Relaxed structures: R-3c Ga2O3(0001) on Fm-3m GeTe(111)

3 cells of Ga2O3(0001) on 4 of GeTe(111), with [1-100] along [01-1]; the film is strained by −2.6% and −2.6% in the plane and +2.1% along its normal. The learned potential PET-MAD placed the film on the substrate, for up to three pairs of terminations. DFT then relaxed up to 6 Å on each side of the interface, with the rest of the substrate held and the rest of the film rigid, and the same atoms of each slab alone.

The strained slab of R-3c Ga2O3(0001) alone (48 Ga and 72 O atoms), relaxed in r2SCAN+rVV10:
120
Lattice="4.2036 7.2808 0 -8.4071 0 0 0 0 30.24" pbc="T T F"
Ga -3.217 2.229 6.949
Ga 0.987 4.656 6.949
Ga -3.217 7.083 6.949
O -3.158 0.482 7.114
O -0.557 0.624 7.114
O -5.938 0.727 7.113
O 1.046 2.909 7.114
O -4.76 3.051 7.114
O -1.734 3.154 7.113
O -3.158 5.336 7.114
O -0.556 5.478 7.114
O 2.47 5.581 7.113
Ga -0.415 2.229 8.063
Ga -4.619 4.656 8.064
Ga -0.415 7.083 8.064
Ga -6.02 2.229 8.389
Ga -1.816 4.656 8.389
Ga 2.387 7.083 8.389
O -4.628 1.31 9.408
O -7.512 1.483 9.407
O -1.716 1.468 9.407
O -0.424 3.736 9.407
O -5.92 3.895 9.407
O -3.308 3.91 9.407
O -4.627 6.164 9.407
O -1.716 6.322 9.407
O 0.895 6.337 9.407
Ga -3.217 2.229 10.3
Ga 0.986 4.656 10.3
Ga -3.217 7.083 10.3
Ga -0.415 2.229 10.826
Ga -4.619 4.656 10.826
Ga -0.415 7.083 10.826
O -6.136 0.538 11.698
O -0.293 0.547 11.698
O -3.223 0.749 11.698
O -4.497 2.974 11.698
O -1.933 2.965 11.698
O 0.981 3.176 11.698
O -0.293 5.401 11.698
O 2.271 5.392 11.698
O -3.222 5.602 11.698
Ga -6.02 2.229 12.559
Ga -1.816 4.656 12.559
Ga 2.388 7.083 12.559
Ga -3.217 2.23 13.109
Ga 0.986 4.657 13.109
Ga -3.217 7.083 13.109
O -1.816 1.282 13.975
O -7.3 1.491 13.975
O -4.74 1.49 13.974
O -6.019 3.709 13.975
O -3.096 3.918 13.975
O -0.536 3.917 13.974
O -1.816 6.136 13.975
O -4.74 6.344 13.974
O 1.107 6.345 13.975
Ga -0.415 2.23 14.842
Ga -4.619 4.657 14.842
Ga -0.415 7.084 14.842
Ga -6.02 2.23 15.391
Ga -1.816 4.657 15.391
Ga 2.387 7.083 15.391
O -5.899 0.542 16.258
O -3.338 0.541 16.259
O -0.416 0.75 16.258
O -1.695 2.969 16.258
O 0.865 2.968 16.259
O -4.62 3.177 16.258
O -3.338 5.395 16.259
O 2.508 5.396 16.258
O -0.416 5.604 16.258
Ga -3.217 2.229 17.125
Ga 0.986 4.656 17.125
Ga -3.217 7.083 17.125
Ga -0.415 2.23 17.675
Ga -4.619 4.657 17.675
Ga -0.415 7.083 17.675
O -7.421 1.282 18.541
O -4.498 1.491 18.541
O -1.938 1.49 18.54
O -3.217 3.709 18.541
O -6.141 3.917 18.54
O -0.294 3.918 18.541
O 0.986 6.136 18.541
O -4.498 6.345 18.541
O -1.938 6.344 18.54
Ga -6.02 2.23 19.41
Ga -1.816 4.657 19.41
Ga 2.387 7.084 19.41
Ga -3.218 2.23 19.948
Ga 0.986 4.657 19.948
Ga -3.218 7.084 19.948
O -3.126 0.545 20.83
O -0.519 0.565 20.832
O -6.009 0.724 20.831
O -4.722 2.991 20.832
O 1.078 2.972 20.83
O -1.805 3.151 20.831
O -3.126 5.399 20.83
O -0.519 5.418 20.832
O 2.398 5.578 20.831
Ga -0.415 2.231 21.854
Ga -4.619 4.657 21.854
Ga -0.415 7.085 21.854
Ga -6.021 2.23 22.181
Ga -1.818 4.657 22.181
Ga 2.386 7.084 22.181
O -4.698 1.306 23.129
O -1.676 1.412 23.127
O -7.482 1.548 23.128
O -0.494 3.733 23.129
O -5.88 3.839 23.127
O -3.279 3.975 23.128
O -4.698 6.16 23.129
O -1.676 6.266 23.127
O 0.925 6.402 23.128
Ga -3.217 2.23 23.326
Ga 0.986 4.657 23.326
Ga -3.218 7.083 23.326
